Relaxed surfaces of Er6PtPd2 (P-62m)

Miller indices refer to the conventional cell with roughly a = 7.5 Å, c = 4.8 Å. A slab's termination, or an adsorbate's site, needn't be the most stable one. Unless it was free, the lattice is the bulk crystal's, which may come from another functional.

A (0001) slab (18 Er, 6 Pd and 3 Pt atoms), relaxed in r2SCAN+rVV10 with the first 9 atoms held:
27
Lattice="7.2155 0 0 -3.6078 6.2488 0 0 0 27.1093" pbc="T T F"
Pt 0 0 12.372
Er 2.927 0 12.372
Er -1.464 2.535 12.372
Er 2.144 3.714 12.372
Er 5.331 0 14.738
Er 0.942 1.632 14.738
Pd 3.608 2.083 14.738
Pd 0 4.166 14.738
Er -2.665 4.617 14.738
Er 2.783 0 7.582
Er -1.391 2.41 7.582
Er 2.216 3.839 7.582
Pt 0 0 8.022
Pd 3.608 2.083 9.392
Pd 0 4.166 9.392
Er 5.274 0 9.991
Er 0.971 1.682 9.991
Er -2.637 4.567 9.991
Er 2.852 0 17.115
Er -1.426 2.47 17.115
Er 2.182 3.779 17.115
Pt 0 0 17.466
Pd 3.608 2.083 18.886
Pd 0 4.166 18.886
Er 5.232 0 19.608
Er 0.992 1.717 19.608
Er -2.616 4.531 19.608

A (11-21) slab (24 Er, 8 Pd and 4 Pt atoms), relaxed in r2SCAN+rVV10 with the first 18 atoms held:
36
Lattice="8.6286 0 0 -0.4222 8.6183 0 0 0 25.3214" pbc="T T F"
Pd 6.909 1.215 10.509
Pd 0.875 6.96 10.509
Er 7.637 4.344 10.78
Er 3.966 7.841 10.78
Er 4.68 2.548 11.258
Er 2.316 4.799 11.258
Er 1.371 1.44 11.402
Pt 5.19 5.45 11.943
Er 7.275 7.64 11.879
Pd 3.892 1.067 13.378
Pd 0.875 3.94 13.378
Er 6.983 1.947 13.649
Er 1.603 7.069 13.649
Er 7.275 5.273 14.127
Er 4.911 7.524 14.127
Er 3.966 4.165 14.271
Er 1.663 1.747 14.748
Pt 7.784 8.175 14.812
Er 5.039 1.584 8.044
Pd 7.181 4.448 8
Er 1.336 5.111 8.044
Pd 4.091 7.39 8
Er 8.437 2.091 8.41
Er 1.676 8.529 8.41
Er 6.993 7.344 8.516
Er 4.693 4.929 9.017
Pt 2.605 2.735 9.194
Er 4.7 1.322 16.287
Pd 6.328 3.853 16.28
Er 1.091 4.759 16.287
Pd 3.539 6.509 16.28
Er 6.601 6.932 17.006
Pt 2.243 2.355 17.246
Er 7.997 1.877 17.261
Er 1.484 8.079 17.261
Er 4.149 4.358 17.852

A (10-10) slab (12 Er, 4 Pd and 2 Pt atoms), relaxed in r2SCAN+rVV10 with the first 6 atoms held:
18
Lattice="4.7317 0 0 0 7.2155 0 0 0 26.5989" pbc="T T F"
Er 2.366 2.665 11.807
Pd 2.366 0 12.258
Er 0 5.071 12.71
Er 0 1.464 13.889
Pd 2.366 3.608 14.341
Er 2.366 6.273 14.792
Er 0 5.641 7.79
Er 2.366 2.749 8.323
Pd 2.366 0.061 8.484
Pt 0 3.673 9.919
Er 0 0.796 10.227
Er 2.366 5.409 10.269
Er 2.366 1.801 16.33
Er 0 4.404 16.372
Pt 0 0.065 16.679
Pd 2.366 3.669 18.115
Er 2.366 6.357 18.276
Er 0 2.033 18.809

A (10-11) slab (18 Er, 6 Pd and 3 Pt atoms), relaxed in r2SCAN+rVV10 with the first 9 atoms held:
27
Lattice="7.2155 0 0 3.6078 7.8382 0 0 0 25.9674" pbc="T T F"
Er 5.752 0.835 11.412
Er 5.331 4.285 11.768
Er 5.752 7.734 12.124
Er 8.158 2.983 12.753
Pd 3.608 2.624 13.026
Er 2.927 5.713 13.654
Pt 7.216 5.713 13.654
Pd 7.216 0.963 14.283
Er 4.55 0.604 14.555
Er 5.196 1.52 8.039
Er 9.512 5.859 7.965
Er 5.864 4.959 8.557
Er 1.105 0.469 8.746
Pd 7.318 7.552 9.3
Pt 7.098 2.828 9.971
Er 2.912 2.908 10.042
Pd 3.818 6.069 10.247
Er 8.265 5.592 10.921
Er 5.762 3.736 15.21
Er 5.375 7.163 15.535
Er 2.138 2.91 15.844
Pd 3.455 5.509 16.506
Er 8.031 5.966 17.036
Pt 3.814 1.033 17.085
Er 6.58 0.875 17.275
Pd 7.164 3.483 17.711
Er 4.414 3.632 18.272
